Relaxed structures from a DFT study of these cases:
- Mo(CO)6 adsorbed on a full inhibitor layer of benzotriazole (bound by benzotriazole + OH* → C6H4N3* + H2O; 3.6 per nm²) on amorphous Al2O3 with 7.2 OH per nm²
- the reaction [C6H4N3]* + Mo(CO)6 → [C6H4N3]Mo(CO)5* + CO at a full inhibitor layer of benzotriazole (bound by benzotriazole + OH* → C6H4N3* + H2O; 3.6 per nm²) on amorphous Al2O3 with 7.2 OH per nm²
- the reaction Mo(CO)6 → Mo(CO)5* + CO at a full inhibitor layer of benzotriazole (bound by benzotriazole + OH* → C6H4N3* + H2O; 3.6 per nm²) on amorphous Al2O3 with 7.2 OH per nm²
- Mo(CO)6 adsorbed on a full inhibitor layer of benzotriazole (bound by benzotriazole + OH* → C6H4N3* + H2O; 3.6 per nm²), less one molecule per cell, on amorphous Al2O3 with 7.2 OH per nm²
- the reaction Mo(CO)6 → Mo(CO)5* + CO at a full inhibitor layer of benzotriazole (bound by benzotriazole + OH* → C6H4N3* + H2O; 3.6 per nm²), less one molecule per cell, on amorphous Al2O3 with 7.2 OH per nm²
- the reaction [C6H4N3]* + Mo(CO)6 → [C6H4N3]Mo(CO)5* + CO at a full inhibitor layer of benzotriazole (bound by benzotriazole + OH* → C6H4N3* + H2O; 3.6 per nm²), less one molecule per cell, on amorphous Al2O3 with 7.2 OH per nm²

They can include metastable forms and reference structures, such as a clean host or a free molecule. Learned potentials proposed many of the starting structures, and made any amorphous part.

A slab (Al36C23H23MoN9O63), relaxed in r2SCAN+rVV10 with the first 52 atoms held:
155
Lattice="10.3634 0 0 -0.0736 10.699 0 0 0 32.5" pbc="T T F"
H 0.559 4.656 6
H 9.607 0.713 6.199
H 5.632 10.403 6.731
O 0.467 5.129 6.829
O 9.748 10.666 6.761
H 9.216 6.821 7.071
O 5.081 10.394 7.52
H 5.85 3.325 7.611
H 1.074 0.032 7.696
O 8.667 6.339 7.703
O 9.895 2.857 7.856
O 7.309 9.059 7.923
O 7.394 1.112 8.008
O 5.21 2.731 8.013
O 2.407 3.369 8.13
Al 9.449 4.684 8.081
Al 1.776 5.05 8.104
O 2.843 6.349 8.106
Al 8.641 10.293 8.097
O 1.708 0.529 8.281
Al 1.059 2.227 8.485
Al 5.694 1.061 8.626
O 7.882 4.029 8.639
O 9.609 8.793 8.656
Al 8.473 2.212 8.85
Al 5.698 9.097 8.78
Al 8.071 7.672 8.858
O 3.776 9.044 9.201
Al 3.864 3.176 9.336
O 0.419 4.942 9.326
O 9.387 0.712 9.424
Al 3.141 7.388 9.432
O 4.031 1.361 9.509
O 6.329 7.542 9.528
Al 2.936 10.63 9.5
O 5.972 10.427 9.972
Al 6.879 4.149 10.114
O 0.801 2.328 10.245
O 5.134 4.168 10.174
Al 10.305 8.272 10.16
O 1.593 7.613 10.329
O 9.011 7.104 10.36
O 7.605 2.534 10.503
O 2.728 4.054 10.619
Al 0.226 0.58 10.739
O 4.096 6.629 10.674
Al 0.954 4.024 10.781
O 1.936 10.629 10.955
O 7.274 5.504 11.122
Al 5.875 6.843 11.183
O 9.971 9.604 11.252
Al 4.009 4.947 11.604
Al 8.881 5.916 11.681
Al 5.922 10.151 11.654
O 10.091 4.586 11.957
Al 8.051 1.813 12.082
Al 1.993 7.303 12.102
O 6.371 8.425 12.123
O 9.779 1.325 12.206
O 7.072 0.456 12.52
O 4.42 10.546 12.537
O 2.482 5.674 12.578
O 5.229 5.974 12.624
Al 2.561 10.433 12.707
O 4.523 3.563 12.759
O 0.285 7.541 12.768
Al 10.065 9.232 12.921
O 2.751 8.56 13.078
O 7.619 3.077 13.205
O 2.32 1.484 13.313
O 8.687 6.013 13.48
O 0.894 10.276 13.56
Al 0.426 1.277 13.708
Al 6.011 3.312 13.788
Al 9.807 4.41 13.819
Al 7.014 8.483 13.775
Al 3.502 2.625 13.855
O 8.743 8.92 14.052
Al 5.193 0.177 14.168
O 0.188 2.904 14.333
Al 2.351 5.361 14.325
Al 5.152 6.122 14.335
O 5.068 1.893 14.503
Al 10.07 7.045 14.481
O 0.649 5.551 14.57
O 6.531 7.131 14.749
O 6.471 9.881 14.714
O 2.863 3.836 14.912
O 6.095 4.712 14.896
O 3.53 6.638 14.883
Al 2.857 8.369 14.939
O 9.387 0.873 14.996
Al 7.68 5.658 15.04
O 3.66 10.074 14.951
O 8.751 4.262 15.332
O 1.022 8.101 15.284
Al 8.126 10.336 15.388
Al 9.299 2.592 15.664
O 8.893 6.819 15.858
H 3.583 10.336 15.939
H 1.894 3.322 16.023
H 8.561 7.662 16.246
H 0.887 8.214 16.234
N 7.25 0.935 16.559
N 7.731 2.172 16.716
O 8.303 9.232 16.823
N 3.118 8.505 16.914
N 1.486 2.987 16.962
N 0.23 2.553 17.153
H 7.431 9.386 17.224
H 2.871 5.624 17.315
N 6.281 0.64 17.382
N 3.353 9.764 17.386
C 7.023 2.732 17.728
O 6.091 6.725 17.742
N 2.251 2.985 18.005
C 3.242 7.668 17.984
H 7.928 4.663 18.102
C 3.112 6.284 18.137
C 6.103 1.749 18.157
O 0.043 5.621 18.324
C 6.963 7.219 18.298
C 7.188 3.938 18.413
C 0.187 2.227 18.479
C 9.783 6.571 18.483
N 3.635 9.783 18.646
H 8.579 1.407 18.938
C 1.468 2.52 19.007
Mo 8.614 8.158 19.034
C 3.584 8.49 19.08
C 9.547 1.703 19.308
C 5.298 1.951 19.286
C 3.337 5.776 19.399
C 6.415 4.111 19.538
H 3.253 4.708 19.542
H 4.6 1.183 19.595
C -0.036 9.122 19.625
C 5.489 3.131 19.966
O 0.928 9.593 20.018
C 7.456 9.571 19.954
H 6.52 5.017 20.123
C 1.765 2.352 20.366
C 3.824 7.96 20.35
C 3.694 6.594 20.49
C 9.848 1.57 20.644
O 6.839 10.265 20.626
H 2.751 2.575 20.749
C 8.529 7.244 20.746
H 4.928 3.326 20.872
C 0.753 1.897 21.173
H 4.09 8.604 21.179
H 9.089 1.179 21.309
H 3.865 6.135 21.457
O 8.452 6.695 21.759
H 0.929 1.759 22.232

A slab (Al36C24H23MoN9O64), relaxed in r2SCAN+rVV10 with the first 52 atoms held:
157
Lattice="10.3634 0 0 -0.0736 10.699 0 0 0 32.5" pbc="T T F"
H 0.559 4.656 6
H 9.607 0.713 6.199
H 5.632 10.403 6.731
O 0.467 5.129 6.829
O 9.748 10.666 6.761
H 9.216 6.821 7.071
O 5.081 10.394 7.52
H 5.85 3.325 7.611
H 1.074 0.032 7.696
O 8.667 6.339 7.703
O 9.895 2.857 7.856
O 7.309 9.059 7.923
O 7.394 1.112 8.008
O 5.21 2.731 8.013
O 2.407 3.369 8.13
Al 9.449 4.684 8.081
Al 1.776 5.05 8.104
O 2.843 6.349 8.106
Al 8.641 10.293 8.097
O 1.708 0.529 8.281
Al 1.059 2.227 8.485
Al 5.694 1.061 8.626
O 7.882 4.029 8.639
O 9.609 8.793 8.656
Al 8.473 2.212 8.85
Al 5.698 9.097 8.78
Al 8.071 7.672 8.858
O 3.776 9.044 9.201
Al 3.864 3.176 9.336
O 0.419 4.942 9.326
O 9.387 0.712 9.424
Al 3.141 7.388 9.432
O 4.031 1.361 9.509
O 6.329 7.542 9.528
Al 2.936 10.63 9.5
O 5.972 10.427 9.972
Al 6.879 4.149 10.114
O 0.801 2.328 10.245
O 5.134 4.168 10.174
Al 10.305 8.272 10.16
O 1.593 7.613 10.329
O 9.011 7.104 10.36
O 7.605 2.534 10.503
O 2.728 4.054 10.619
Al 0.226 0.58 10.739
O 4.096 6.629 10.674
Al 0.954 4.024 10.781
O 1.936 10.629 10.955
O 7.274 5.504 11.122
Al 5.875 6.843 11.183
O 9.971 9.604 11.252
Al 4.009 4.947 11.604
Al 8.881 5.935 11.688
Al 5.902 10.139 11.668
O 10.084 4.6 11.942
Al 8.04 1.807 12.083
Al 1.999 7.283 12.109
O 9.765 1.321 12.19
O 6.37 8.424 12.159
O 7.023 0.476 12.526
O 2.485 5.639 12.581
O 5.229 5.968 12.614
O 4.406 10.494 12.626
O 0.294 7.492 12.708
Al 2.534 10.398 12.693
O 4.497 3.578 12.79
Al 10.089 9.184 12.904
O 2.737 8.541 13.133
O 7.614 3.096 13.176
O 2.327 1.436 13.307
O 8.656 6.003 13.489
O 0.873 10.275 13.556
Al 0.388 1.276 13.704
Al 3.537 2.533 13.809
Al 6.02 3.309 13.779
Al 9.774 4.43 13.793
Al 7.067 8.469 13.813
O 8.813 8.726 14.006
Al 5.252 0.121 14.232
O 0.191 2.934 14.263
Al 2.306 5.329 14.316
Al 5.155 6.119 14.32
O 5.083 1.859 14.476
Al 9.992 7.093 14.468
O 0.623 5.587 14.55
O 6.508 7.132 14.785
O 6.599 9.899 14.762
O 9.328 0.931 14.945
O 2.811 3.739 14.911
O 6.081 4.703 14.881
O 3.51 6.547 14.872
Al 2.839 8.284 15.013
Al 7.671 5.657 15.088
O 3.881 9.838 15.172
O 8.755 4.259 15.317
O 0.989 8.141 15.261
H 2.221 3.2 15.588
Al 8.127 10.44 15.565
Al 9.356 2.628 15.669
O 8.89 6.774 15.915
H 0.627 8.664 15.994
H 4.049 9.974 16.131
H 8.682 7.618 16.379
N 1.558 2.14 16.542
N 7.211 1.061 16.639
O 8.857 9.313 16.677
N 7.787 2.269 16.756
H 0.797 6.197 16.791
N 3.042 8.072 17.02
N 0.314 2.327 17.057
N 6.008 1.01 17.152
N 2.231 1.225 17.17
C 6.907 3.055 17.418
H 8.859 9.511 17.617
C 5.771 2.252 17.655
H 7.871 4.991 17.721
C 1.308 6.345 17.729
N 4.055 8.641 17.686
C 6.972 4.393 17.838
C 2.388 7.226 17.88
C 0.208 1.468 18.117
C 1.43 0.766 18.176
C 4.652 2.774 18.316
C 5.841 4.896 18.442
H 3.796 2.152 18.52
C 4.696 4.099 18.677
H 0.053 4.972 18.762
C 0.887 5.659 18.85
H 5.826 5.929 18.768
O 8.111 7.609 18.887
N 4.084 8.225 18.937
C 9.558 1.218 19.055
H 8.63 1.77 19.068
C 3.041 7.352 19.119
H 3.846 4.545 19.179
H 2.569 10.01 19.218
C 1.608 10.501 19.159
C 7.19 8.039 19.427
C 9.811 0.248 20.006
C 1.5 5.837 20.104
C 0.597 10.243 20.058
O 6.431 1.051 20.238
C 6.011 10.656 20.206
C 2.583 6.676 20.257
Mo 5.641 8.681 20.57
H 9.057 0.04 20.756
H 0.746 9.508 20.84
H 1.119 5.295 20.96
C 2.579 2.404 21.093
H 3.055 6.804 21.22
C 5.578 6.789 21.331
O 3.425 1.868 21.608
C 4.103 9.235 21.818
O 5.649 5.773 21.857
C 6.94 9 22.014
O 3.269 9.526 22.544
O 7.725 9.193 22.837

A slab (Al36C23H23MoN9O63), relaxed in r2SCAN+rVV10 with the first 52 atoms held:
155
Lattice="10.3634 0 0 -0.0736 10.699 0 0 0 32.5" pbc="T T F"
H 0.559 4.656 6
H 9.607 0.713 6.199
H 5.632 10.403 6.731
O 0.467 5.129 6.829
O 9.748 10.666 6.761
H 9.216 6.821 7.071
O 5.081 10.394 7.52
H 5.85 3.325 7.611
H 1.074 0.032 7.696
O 8.667 6.339 7.703
O 9.895 2.857 7.856
O 7.309 9.059 7.923
O 7.394 1.112 8.008
O 5.21 2.731 8.013
O 2.407 3.369 8.13
Al 9.449 4.684 8.081
Al 1.776 5.05 8.104
O 2.843 6.349 8.106
Al 8.641 10.293 8.097
O 1.708 0.529 8.281
Al 1.059 2.227 8.485
Al 5.694 1.061 8.626
O 7.882 4.029 8.639
O 9.609 8.793 8.656
Al 8.473 2.212 8.85
Al 5.698 9.097 8.78
Al 8.071 7.672 8.858
O 3.776 9.044 9.201
Al 3.864 3.176 9.336
O 0.419 4.942 9.326
O 9.387 0.712 9.424
Al 3.141 7.388 9.432
O 4.031 1.361 9.509
O 6.329 7.542 9.528
Al 2.936 10.63 9.5
O 5.972 10.427 9.972
Al 6.879 4.149 10.114
O 0.801 2.328 10.245
O 5.134 4.168 10.174
Al 10.305 8.272 10.16
O 1.593 7.613 10.329
O 9.011 7.104 10.36
O 7.605 2.534 10.503
O 2.728 4.054 10.619
Al 0.226 0.58 10.739
O 4.096 6.629 10.674
Al 0.954 4.024 10.781
O 1.936 10.629 10.955
O 7.274 5.504 11.122
Al 5.875 6.843 11.183
O 9.971 9.604 11.252
Al 4.009 4.947 11.604
Al 8.881 5.935 11.688
Al 5.901 10.139 11.667
O 10.084 4.601 11.942
Al 8.037 1.807 12.083
Al 2 7.285 12.109
O 9.763 1.321 12.189
O 6.369 8.425 12.159
O 7.019 0.478 12.528
O 2.485 5.642 12.58
O 5.23 5.967 12.614
O 4.405 10.496 12.626
O 0.295 7.494 12.708
Al 2.534 10.4 12.693
O 4.498 3.576 12.792
Al 10.089 9.185 12.904
O 2.737 8.544 13.133
O 7.612 3.094 13.179
O 2.328 1.436 13.314
O 8.657 6.006 13.487
O 0.872 10.276 13.555
Al 0.385 1.277 13.702
Al 3.536 2.537 13.818
Al 6.02 3.308 13.783
Al 9.777 4.433 13.794
Al 7.066 8.47 13.812
O 8.813 8.729 14.006
Al 5.255 0.123 14.23
O 0.188 2.933 14.262
Al 2.308 5.33 14.316
Al 5.156 6.12 14.32
O 5.083 1.86 14.486
Al 9.994 7.095 14.468
O 0.625 5.589 14.55
O 6.508 7.133 14.784
O 6.6 9.899 14.763
O 9.328 0.93 14.943
O 2.811 3.746 14.913
O 6.082 4.705 14.883
O 3.511 6.551 14.871
Al 2.84 8.285 15.014
Al 7.671 5.66 15.086
O 3.892 9.832 15.177
O 8.754 4.263 15.315
O 0.99 8.144 15.261
H 2.211 3.21 15.605
Al 8.131 10.435 15.564
Al 9.346 2.628 15.662
O 8.891 6.775 15.912
H 0.625 8.668 15.992
H 4.081 9.949 16.133
H 8.686 7.618 16.381
N 7.217 1.049 16.649
N 1.563 2.209 16.558
N 7.775 2.268 16.742
O 8.868 9.311 16.675
H 0.785 6.21 16.799
N 3.042 8.071 17.022
N 0.305 2.341 17.054
N 6.035 0.978 17.206
N 2.266 1.318 17.187
C 6.904 3.04 17.432
H 8.874 9.518 17.614
C 5.794 2.217 17.717
H 7.842 4.996 17.693
C 1.3 6.353 17.735
N 4.06 8.631 17.687
C 6.96 4.381 17.845
C 2.385 7.228 17.884
C 0.22 1.466 18.103
C 1.47 0.817 18.177
C 4.698 2.714 18.434
C 5.845 4.863 18.492
H 3.871 2.074 18.695
C 4.731 4.042 18.787
H 0.043 4.984 18.767
H 5.82 5.897 18.812
O 8.088 7.557 18.832
C 0.881 5.664 18.855
N 4.092 8.214 18.937
C 9.567 1.163 19.021
H 8.615 1.675 19.027
C 3.043 7.348 19.12
H 2.653 10.098 19.22
C 1.674 10.553 19.154
H 3.899 4.472 19.33
C 7.187 7.995 19.4
C 9.846 0.195 19.967
C 0.661 10.242 20.034
C 1.502 5.833 20.106
C 6.069 10.618 20.224
O 6.509 1.006 20.281
C 2.589 6.668 20.258
Mo 5.662 8.649 20.568
H 9.018 10.647 20.704
H 0.828 9.506 20.81
H 1.122 5.292 20.964
H 3.065 6.791 21.219
C 5.583 6.763 21.341
C 4.141 9.244 21.816
O 5.652 5.753 21.882
C 6.977 8.942 22.002
O 3.315 9.572 22.536
O 7.77 9.12 22.82
